Relaxed structures from a DFT study of Sn on Ge's site at the 90° Shockley partial in Ge (Fd-3m)

They can include metastable forms and reference structures, such as a clean host or a free molecule. Learned potentials proposed many of the starting structures, and made any amorphous part.

The defect in the dipole's cell (Ge575Sn, charge -2), relaxed in r2SCAN:
576
Lattice="19.6666 -19.7399 -0.006 21.9507 19.7399 -0.0039 0 0 16.0607" pbc="T T T"
Ge 17.189 -13.557 0.042
Ge 24.107 -13.556 0.035
Ge 19.5 -12.734 0.032
Ge 26.375 -12.688 0.026
Ge 12.455 -10.28 0.031
Ge 19.466 -10.272 -0.006
Ge 14.795 -9.447 -0.002
Ge 10.132 -6.032 0.047
Ge 32.079 6.048 0.039
Ge 34.41 6.956 0.046
Ge 27.414 9.461 -0.002
Ge 29.749 10.309 0.034
Ge 15.836 12.702 0.03
Ge 22.713 12.747 0.032
Ge 18.106 13.565 0.039
Ge 25.024 13.571 0.041
Ge 21.939 -16.854 0.087
Ge 17.307 -16.018 0.087
Ge 7.797 -6.93 0.052
Ge 10.122 -3.513 0.06
Ge 33.177 -3.019 0.11
Ge 5.279 -2.863 0.098
Ge 36.959 2.879 0.103
Ge 9.037 3.024 0.107
Ge 32.096 3.521 0.084
Ge 4.54 3.732 0.09
Ge 18.011 16.016 0.092
Ge 24.925 16.031 0.08
Ge 20.279 16.865 0.09
Ge 4.935 -0.402 0.234
Ge 39.638 -0.412 0.166
Ge 2.586 0.425 0.17
Ge 37.287 0.415 0.226
Ge 32.719 -0.642 0.518
Ge 9.494 0.644 0.506
Ge 30.355 -0.643 1.539
Ge 11.848 0.66 1.525
Ge 16.448 -0.411 1.786
Ge 23.394 -0.403 1.85
Ge 25.754 0.422 1.792
Ge 29.777 -10.225 1.941
Ge 32.087 -7.086 1.938
Ge 25.23 -6.987 1.946
Ge 27.53 -6.181 1.926
Ge 20.775 -3.699 1.912
Ge 27.592 -3.742 1.889
Ge 13.729 -3.627 1.905
Ge 29.903 -3.027 1.874
Ge 16.131 -2.861 1.901
Ge 23.107 -2.856 1.902
Ge 18.804 0.415 1.851
Ge 19.095 2.867 1.902
Ge 26.074 2.872 1.901
Ge 12.305 3.042 1.869
Ge 28.478 3.639 1.906
Ge 21.425 3.71 1.915
Ge 14.617 3.753 1.885
Ge 14.679 6.192 1.925
Ge 21.543 6.172 1.95
Ge 16.978 6.999 1.947
Ge 10.123 7.101 1.941
Ge 12.434 10.239 1.946
Ge 20.666 -13.56 2.046
Ge 15.998 -12.744 2.045
Ge 22.958 -12.728 2.037
Ge 15.972 -10.272 2.009
Ge 22.919 -10.274 1.996
Ge 18.301 -9.453 1.997
Ge 11.288 -9.419 2.04
Ge 25.21 -9.431 1.983
Ge 18.334 -6.987 1.958
Ge 11.303 -6.908 2.042
Ge 20.664 -6.161 1.95
Ge 34.361 -6.246 2.04
Ge 13.662 -6.111 1.964
Ge 28.545 6.124 1.963
Ge 7.852 6.255 2.045
Ge 30.906 6.922 2.036
Ge 23.873 7 1.958
Ge 17.001 9.444 1.984
Ge 30.92 9.434 2.034
Ge 23.908 9.465 1.996
Ge 19.293 10.285 1.997
Ge 26.237 10.284 2.009
Ge 19.255 12.739 2.04
Ge 26.213 12.757 2.044
Ge 21.547 13.573 2.046
Ge 18.493 -16.848 2.099
Ge 20.78 -16.016 2.09
Ge 13.673 -13.587 2.061
Ge 6.585 -6.134 2.063
Ge 34.305 -3.817 2.102
Ge 6.511 -3.661 2.094
Ge 36.528 -2.886 2.1
Ge 8.829 -2.761 2.103
Ge 33.385 2.772 2.113
Ge 5.688 2.899 2.107
Ge 35.704 3.678 2.088
Ge 7.912 3.824 2.103
Ge 21.444 16.029 2.089
Ge 23.734 16.86 2.096
Ge 1.476 -0.415 2.173
Ge 40.75 0.428 2.167
Ge 36.173 -0.432 2.251
Ge 6.045 0.446 2.264
Ge 8.425 -0.317 2.449
Ge 33.797 0.331 2.451
Ge 12.929 -0.305 3.603
Ge 29.273 0.315 3.622
Ge 26.877 -0.411 3.779
Ge 15.327 0.424 3.77
Ge 28.633 -7.021 3.937
Ge 30.947 -6.314 3.935
Ge 24.117 -6.144 3.949
Ge 30.954 -3.911 3.905
Ge 17.281 -3.697 3.915
Ge 24.221 -3.685 3.913
Ge 19.641 -2.872 3.915
Ge 26.54 -2.859 3.889
Ge 12.561 -2.757 3.904
Ge 19.925 -0.417 3.862
Ge 22.275 0.428 3.863
Ge 29.643 2.768 3.907
Ge 15.667 2.87 3.885
Ge 22.564 2.883 3.915
Ge 17.982 3.698 3.911
Ge 24.926 3.707 3.915
Ge 11.257 3.928 3.901
Ge 18.091 6.157 3.95
Ge 11.263 6.33 3.937
Ge 13.577 7.035 3.937
Ge 19.5 -12.735 4.048
Ge 26.375 -12.687 4.042
Ge 12.455 -10.283 4.046
Ge 19.465 -10.273 4.009
Ge 26.342 -10.253 3.995
Ge 14.794 -9.448 4.013
Ge 21.775 -9.444 3.998
Ge 28.632 -9.44 3.951
Ge 14.824 -6.963 3.975
Ge 21.806 -6.984 3.962
Ge 17.177 -6.163 3.961
Ge 25.03 6.174 3.96
Ge 20.402 6.996 3.961
Ge 27.384 6.975 3.975
Ge 13.58 9.454 3.955
Ge 20.436 9.455 3.999
Ge 27.415 9.459 4.012
Ge 15.871 10.264 3.998
Ge 22.746 10.287 4.008
Ge 29.754 10.295 4.042
Ge 15.838 12.697 4.047
Ge 22.713 12.748 4.047
Ge 21.947 -16.853 4.102
Ge 17.293 -16.02 4.093
Ge 17.189 -13.559 4.057
Ge 24.108 -13.555 4.051
Ge 7.8 -6.94 4.062
Ge 10.131 -6.035 4.061
Ge 10.121 -3.514 4.074
Ge 33.177 -3.008 4.119
Ge 5.279 -2.861 4.113
Ge 36.936 2.877 4.107
Ge 9.036 3.024 4.123
Ge 32.089 3.524 4.071
Ge 4.546 3.733 4.105
Ge 32.077 6.046 4.056
Ge 34.409 6.952 4.06
Ge 18.105 13.568 4.053
Ge 25.024 13.571 4.056
Ge 18.009 16.021 4.104
Ge 24.925 16.031 4.095
Ge 20.278 16.866 4.105
Ge 4.936 -0.401 4.25
Ge 39.635 -0.411 4.178
Ge 2.588 0.426 4.186
Ge 37.283 0.416 4.239
Ge 32.72 -0.626 4.523
Ge 9.493 0.644 4.522
Ge 11.847 0.66 5.54
Ge 30.36 -0.641 5.562
Ge 16.448 -0.411 5.799
Ge 25.754 0.421 5.806
Ge 27.53 -6.18 5.941
Ge 20.774 -3.699 5.926
Ge 27.593 -3.741 5.904
Ge 13.729 -3.626 5.92
Ge 29.904 -3.026 5.89
Ge 16.131 -2.861 5.916
Ge 23.106 -2.856 5.917
Ge 23.394 -0.404 5.864
Ge 18.805 0.415 5.863
Ge 19.095 2.868 5.913
Ge 26.074 2.871 5.916
Ge 12.305 3.042 5.884
Ge 28.477 3.638 5.924
Ge 21.426 3.71 5.923
Ge 14.617 3.753 5.901
Ge 14.679 6.192 5.94
Ge 15.972 -10.272 6.025
Ge 22.919 -10.274 6.01
Ge 29.777 -10.225 5.956
Ge 18.301 -9.453 6.012
Ge 25.21 -9.431 5.998
Ge 32.087 -7.087 5.953
Ge 18.334 -6.987 5.973
Ge 25.23 -6.987 5.961
Ge 20.664 -6.161 5.965
Ge 13.663 -6.111 5.978
Ge 28.546 6.124 5.979
Ge 21.543 6.172 5.963
Ge 16.978 6.998 5.963
Ge 23.873 7 5.971
Ge 10.123 7.101 5.956
Ge 17.001 9.443 6.001
Ge 30.92 9.433 6.05
Ge 23.908 9.465 6.01
Ge 12.434 10.239 5.961
Ge 19.293 10.285 6.011
Ge 26.238 10.284 6.023
Ge 18.493 -16.848 6.103
Ge 20.78 -16.016 6.099
Ge 13.674 -13.587 6.075
Ge 20.666 -13.56 6.061
Ge 15.998 -12.744 6.059
Ge 22.958 -12.728 6.052
Ge 11.288 -9.419 6.054
Ge 11.303 -6.908 6.056
Ge 34.36 -6.244 6.053
Ge 6.586 -6.135 6.072
Ge 34.303 -3.815 6.111
Ge 6.511 -3.662 6.106
Ge 36.528 -2.886 6.116
Ge 8.829 -2.761 6.118
Ge 33.387 2.771 6.095
Ge 5.688 2.899 6.124
Ge 35.705 3.678 6.102
Ge 7.912 3.824 6.119
Ge 7.852 6.255 6.061
Ge 30.906 6.922 6.053
Ge 19.255 12.739 6.053
Ge 26.214 12.758 6.058
Ge 21.547 13.573 6.061
Ge 21.444 16.029 6.103
Ge 23.735 16.86 6.11
Ge 1.476 -0.415 6.187
Ge 40.749 0.428 6.179
Ge 36.173 -0.432 6.264
Ge 6.044 0.446 6.28
Ge 8.424 -0.317 6.465
Ge 33.799 0.333 6.462
Ge 12.93 -0.304 7.618
Ge 29.266 0.314 7.638
Ge 26.873 -0.413 7.795
Ge 15.328 0.424 7.785
Ge 30.951 -3.917 7.92
Ge 17.28 -3.697 7.929
Ge 24.22 -3.685 7.928
Ge 19.639 -2.872 7.93
Ge 26.539 -2.86 7.905
Ge 12.562 -2.756 7.919
Ge 19.923 -0.417 7.876
Ge 22.271 0.427 7.875
Ge 29.641 2.765 7.924
Ge 15.67 2.87 7.9
Ge 22.554 2.883 7.925
Ge 17.986 3.698 7.926
Ge 24.909 3.709 7.921
Ge 11.257 3.929 7.916
Ge 19.466 -10.272 8.024
Ge 26.341 -10.255 8.01
Ge 14.795 -9.447 8.028
Ge 21.776 -9.444 8.013
Ge 28.63 -9.442 7.966
Ge 14.824 -6.963 7.99
Ge 21.806 -6.983 7.977
Ge 28.631 -7.024 7.952
Ge 30.945 -6.318 7.95
Ge 17.177 -6.163 7.975
Ge 24.116 -6.144 7.964
Ge 18.092 6.156 7.965
Ge 25.028 6.175 7.973
Ge 11.263 6.331 7.953
Ge 13.577 7.036 7.952
Ge 20.403 6.995 7.975
Ge 27.383 6.976 7.99
Ge 13.58 9.455 7.971
Ge 20.436 9.455 8.014
Ge 27.414 9.461 8.026
Ge 15.87 10.268 8.013
Ge 22.747 10.286 8.023
Ge 29.75 10.308 8.05
Ge 21.938 -16.854 8.118
Ge 17.308 -16.019 8.1
Ge 17.19 -13.558 8.072
Ge 24.107 -13.556 8.066
Ge 19.5 -12.734 8.063
Ge 26.374 -12.688 8.057
Ge 12.455 -10.28 8.061
Ge 7.798 -6.931 8.073
Ge 10.132 -6.033 8.075
Ge 10.122 -3.513 8.089
Ge 33.175 -3.016 8.129
Ge 5.279 -2.863 8.128
Ge 36.959 2.879 8.111
Ge 9.037 3.024 8.139
Ge 32.095 3.52 8.057
Ge 4.54 3.732 8.121
Ge 32.08 6.046 8.072
Ge 34.41 6.955 8.073
Ge 15.836 12.702 8.062
Ge 22.713 12.748 8.062
Ge 18.106 13.565 8.067
Ge 25.024 13.571 8.071
Ge 18.012 16.016 8.116
Ge 24.925 16.032 8.11
Ge 20.28 16.865 8.118
Ge 39.638 -0.412 8.191
Ge 2.584 0.425 8.201
Ge 37.289 0.416 8.25
Ge 4.934 -0.402 8.265
Ge 32.712 -0.638 8.523
Ge 9.494 0.644 8.537
Ge 30.352 -0.642 9.577
Ge 11.848 0.659 9.556
Ge 16.449 -0.411 9.815
Ge 25.743 0.419 9.819
Ge 20.772 -3.699 9.941
Ge 27.59 -3.744 9.919
Ge 13.729 -3.625 9.935
Ge 29.902 -3.027 9.903
Ge 16.132 -2.86 9.931
Ge 23.104 -2.858 9.931
Ge 23.387 -0.405 9.877
Ge 18.806 0.415 9.879
Ge 19.097 2.867 9.93
Ge 26.049 2.872 9.919
Ge 12.306 3.041 9.899
Ge 28.438 3.639 9.92
Ge 21.429 3.71 9.941
Ge 14.618 3.753 9.916
Ge 15.973 -10.27 10.04
Ge 22.918 -10.275 10.026
Ge 29.777 -10.224 9.971
Ge 18.302 -9.452 10.027
Ge 25.209 -9.433 10.013
Ge 32.087 -7.085 9.969
Ge 18.334 -6.987 9.988
Ge 25.229 -6.988 9.976
Ge 20.663 -6.161 9.98
Ge 27.529 -6.182 9.956
Ge 13.664 -6.109 9.993
Ge 33.455 2.73 10.025
Ge 28.542 6.127 9.995
Ge 14.679 6.192 9.955
Ge 21.543 6.172 9.979
Ge 16.979 6.999 9.978
Ge 23.873 6.999 9.987
Ge 10.123 7.101 9.972
Ge 17.001 9.443 10.015
Ge 23.909 9.464 10.026
Ge 12.434 10.24 9.977
Ge 19.293 10.284 10.027
Ge 26.238 10.285 10.038
Ge 18.483 -16.849 10.124
Ge 20.773 -16.018 10.118
Ge 13.671 -13.584 10.09
Ge 20.664 -13.561 10.076
Ge 15.997 -12.744 10.074
Ge 22.957 -12.73 10.068
Ge 11.29 -9.414 10.069
Ge 11.304 -6.905 10.071
Ge 34.359 -6.239 10.07
Ge 6.587 -6.137 10.089
Ge 34.302 -3.808 10.128
Ge 6.512 -3.663 10.123
Ge 36.534 -2.896 10.128
Ge 8.83 -2.762 10.133
Ge 5.686 2.899 10.138
Ge 35.733 3.68 10.099
Ge 7.911 3.824 10.134
Ge 7.852 6.255 10.076
Ge 30.898 6.952 10.054
Ge 30.915 9.453 10.054
Ge 19.255 12.739 10.069
Ge 26.213 12.758 10.073
Ge 21.547 13.572 10.076
Ge 21.444 16.029 10.119
Ge 23.734 16.86 10.125
Ge 1.473 -0.415 10.204
Ge 40.745 0.427 10.196
Ge 36.188 -0.446 10.273
Ge 6.044 0.446 10.294
Ge 33.82 0.307 10.449
Ge 8.424 -0.318 10.479
Ge 12.93 -0.304 11.633
Ge 29.222 0.281 11.651
Ge 26.843 -0.433 11.81
Ge 15.329 0.424 11.801
Ge 30.956 -3.908 11.934
Ge 17.283 -3.693 11.945
Ge 24.211 -3.693 11.943
Ge 19.641 -2.87 11.946
Ge 26.526 -2.874 11.92
Ge 12.562 -2.756 11.935
Ge 19.925 -0.416 11.893
Ge 22.273 0.428 11.894
Ge 29.509 2.724 11.931
Ge 15.67 2.87 11.916
Ge 22.56 2.883 11.945
Ge 17.986 3.698 11.941
Ge 24.918 3.708 11.945
Ge 11.257 3.928 11.931
Ge 19.463 -10.276 12.04
Ge 26.342 -10.253 12.025
Ge 14.803 -9.434 12.043
Ge 21.773 -9.447 12.029
Ge 28.632 -9.439 11.981
Ge 14.83 -6.954 12.005
Ge 21.803 -6.987 11.992
Ge 28.633 -7.02 11.967
Ge 30.948 -6.311 11.965
Ge 17.181 -6.158 11.991
Ge 24.112 -6.15 11.98
Ge 18.092 6.156 11.98
Ge 25.028 6.174 11.99
Ge 11.263 6.33 11.967
Ge 13.578 7.035 11.967
Ge 20.403 6.995 11.991
Ge 27.38 6.979 12.005
Ge 13.58 9.454 11.985
Ge 20.436 9.455 12.03
Ge 27.414 9.462 12.042
Ge 15.87 10.267 12.028
Ge 22.747 10.286 12.038
Ge 21.939 -16.853 12.133
Ge 17.289 -16.023 12.124
Ge 17.186 -13.561 12.087
Ge 24.107 -13.555 12.081
Ge 19.497 -12.737 12.078
Ge 26.375 -12.687 12.072
Ge 12.468 -10.262 12.077
Ge 7.799 -6.937 12.092
Ge 10.132 -6.034 12.091
Ge 10.122 -3.513 12.105
Ge 33.176 -2.995 12.147
Ge 5.279 -2.863 12.143
Ge 36.933 2.872 12.138
Sn 32.074 3.498 12.108
Ge 4.541 3.732 12.136
Ge 32.072 6.16 12.087
Ge 34.42 6.984 12.09
Ge 29.753 10.3 12.072
Ge 15.836 12.701 12.076
Ge 22.713 12.747 12.078
Ge 18.106 13.564 12.083
Ge 25.024 13.571 12.087
Ge 18.011 16.015 12.134
Ge 24.925 16.031 12.126
Ge 20.279 16.865 12.135
Ge 39.632 -0.412 12.21
Ge 2.585 0.425 12.216
Ge 9.037 3.024 12.153
Ge 4.935 -0.403 12.28
Ge 37.277 0.41 12.27
Ge 32.719 -0.606 12.542
Ge 9.494 0.644 12.551
Ge 30.354 -0.635 13.585
Ge 11.848 0.659 13.571
Ge 16.449 -0.411 13.831
Ge 25.743 0.42 13.841
Ge 27.593 -3.741 13.934
Ge 29.905 -3.022 13.919
Ge 16.132 -2.86 13.947
Ge 23.103 -2.858 13.948
Ge 23.387 -0.405 13.897
Ge 18.806 0.415 13.895
Ge 19.097 2.868 13.946
Ge 12.306 3.042 13.914
Ge 14.618 3.753 13.931
Ge 22.918 -10.274 14.041
Ge 29.777 -10.224 13.986
Ge 18.302 -9.452 14.043
Ge 25.209 -9.432 14.029
Ge 32.087 -7.086 13.983
Ge 18.334 -6.987 14.003
Ge 25.23 -6.987 13.992
Ge 20.663 -6.161 13.996
Ge 27.53 -6.18 13.972
Ge 13.664 -6.109 14.009
Ge 20.772 -3.7 13.958
Ge 13.729 -3.625 13.951
Ge 26.048 2.872 13.958
Ge 28.438 3.637 13.966
Ge 21.429 3.71 13.958
Ge 28.542 6.126 14.007
Ge 14.679 6.192 13.97
Ge 21.543 6.172 13.995
Ge 16.979 6.999 13.993
Ge 23.873 6.999 14.003
Ge 10.123 7.101 13.986
Ge 17.001 9.443 14.03
Ge 23.909 9.464 14.041
Ge 12.434 10.239 13.991
Ge 19.293 10.284 14.042
Ge 18.483 -16.849 14.14
Ge 20.773 -16.018 14.132
Ge 13.671 -13.584 14.107
Ge 20.665 -13.561 14.091
Ge 15.997 -12.744 14.089
Ge 22.957 -12.729 14.083
Ge 15.973 -10.27 14.055
Ge 11.289 -9.414 14.086
Ge 11.304 -6.905 14.088
Ge 34.358 -6.238 14.083
Ge 6.587 -6.137 14.106
Ge 34.3 -3.807 14.142
Ge 6.512 -3.663 14.138
Ge 36.533 -2.896 14.147
Ge 8.83 -2.762 14.149
Ge 7.911 3.824 14.149
Ge 7.852 6.255 14.091
Ge 30.896 6.954 14.097
Ge 30.913 9.455 14.092
Ge 26.238 10.285 14.054
Ge 19.255 12.739 14.085
Ge 26.213 12.758 14.089
Ge 21.547 13.572 14.091
Ge 21.444 16.028 14.135
Ge 23.734 16.86 14.141
Ge 1.474 -0.415 14.218
Ge 40.746 0.427 14.212
Ge 33.455 2.729 14.246
Ge 5.686 2.899 14.153
Ge 35.733 3.68 14.154
Ge 36.181 -0.447 14.303
Ge 6.044 0.446 14.309
Ge 8.424 -0.318 14.494
Ge 33.808 0.293 14.512
Ge 12.93 -0.304 15.649
Ge 29.266 0.317 15.663
Ge 26.873 -0.412 15.824
Ge 15.328 0.424 15.816
Ge 30.952 -3.915 15.95
Ge 26.539 -2.859 15.934
Ge 19.923 -0.417 15.909
Ge 22.271 0.427 15.911
Ge 29.642 2.768 15.95
Ge 15.67 2.87 15.931
Ge 11.257 3.929 15.945
Ge 26.341 -10.254 16.041
Ge 21.776 -9.443 16.044
Ge 28.631 -9.442 15.996
Ge 14.824 -6.963 16.02
Ge 21.807 -6.983 16.007
Ge 28.632 -7.023 15.982
Ge 30.946 -6.317 15.98
Ge 17.177 -6.163 16.006
Ge 24.117 -6.144 15.995
Ge 17.28 -3.697 15.961
Ge 24.221 -3.685 15.958
Ge 19.639 -2.872 15.962
Ge 12.562 -2.756 15.95
Ge 22.554 2.883 15.965
Ge 17.986 3.698 15.957
Ge 24.909 3.709 15.97
Ge 18.092 6.156 15.995
Ge 25.028 6.175 16.007
Ge 11.263 6.331 15.982
Ge 13.577 7.036 15.982
Ge 20.403 6.995 16.007
Ge 27.382 6.976 16.021
Ge 13.58 9.455 16
Ge 20.436 9.455 16.045
Ge 15.87 10.268 16.042
Ge 22.747 10.286 16.054
